Relaxed crystal structures

Bi2CoTcO6 (C2/c), relaxed in r2SCAN+U:
{"group": "C2/c", "cell": {"a": 9.706, "b": 5.586, "c": 9.926, "beta": 108.4}, "sites": [["Bi", "8f", 0.133, 0.2124, 0.6264], ["Co", "4e", 0, 0.2409, 0.25], ["Tc", "4c", 0.25, 0.25, 0], ["O", "8f", 0.086, 0.1815, 0.079], ["O", "8f", 0.1528, 0.0412, 0.8327], ["O", "8f", 0.1639, 0.4535, 0.3852]]}

CoTcSb2O6 (C2/c), relaxed in r2SCAN+U:
{"group": "C2/c", "cell": {"a": 9.715, "b": 5.631, "c": 9.85, "beta": 106.88}, "sites": [["Sb", "8f", 0.1384, 0.1745, 0.6381], ["Co", "4e", 0, 0.2607, 0.25], ["Tc", "4c", 0.25, 0.25, 0], ["O", "8f", 0.0885, 0.1747, 0.0847], ["O", "8f", 0.1514, 0.0436, 0.8328], ["O", "8f", 0.1703, 0.4583, 0.3778]]}

CoMnSb2O6 (C2/c), relaxed in r2SCAN+U:
{"group": "C2/c", "cell": {"a": 9.587, "b": 5.507, "c": 9.511, "beta": 106.09}, "sites": [["Sb", "8f", 0.1398, 0.1772, 0.6369], ["Co", "4e", 0, 0.2685, 0.25], ["Mn", "4c", 0.25, 0.25, 0], ["O", "8f", 0.0939, 0.1833, 0.085], ["O", "8f", 0.1539, 0.0427, 0.8403], ["O", "8f", 0.1685, 0.4664, 0.3828]]}

CoMnAs2O6 (C2/c), relaxed in r2SCAN+U:
{"group": "C2/c", "cell": {"a": 9.48, "b": 5.924, "c": 9.035, "beta": 101.07}, "sites": [["As", "8f", 0.153, 0.1038, 0.6566], ["Co", "4e", 0, 0.3487, 0.25], ["Mn", "4c", 0.25, 0.25, 0], ["O", "8f", 0.0946, 0.1841, 0.1018], ["O", "8f", 0.1698, 0.0404, 0.8498], ["O", "8f", 0.1699, 0.4983, 0.3737]]}

CoTiAs2O6 (C2/c), relaxed in r2SCAN+U:
{"group": "C2/c", "cell": {"a": 9.516, "b": 6.003, "c": 9.298, "beta": 101.86}, "sites": [["As", "8f", 0.1533, 0.1031, 0.6569], ["Co", "4e", 0, 0.3313, 0.25], ["Ti", "4c", 0.25, 0.25, 0], ["O", "8f", 0.0907, 0.1779, 0.0993], ["O", "8f", 0.1704, 0.0427, 0.8446], ["O", "8f", 0.1693, 0.4915, 0.3708]]}

CoTcAs2O6 (C2/c), relaxed in r2SCAN+U:
{"group": "C2/c", "cell": {"a": 9.487, "b": 6.036, "c": 9.464, "beta": 102.17}, "sites": [["As", "8f", 0.1499, 0.1039, 0.6589], ["Co", "4e", 0, 0.336, 0.25], ["Tc", "4c", 0.25, 0.25, 0], ["O", "8f", 0.0888, 0.1762, 0.1023], ["O", "8f", 0.167, 0.0377, 0.8427], ["O", "8f", 0.1713, 0.4896, 0.3685]]}
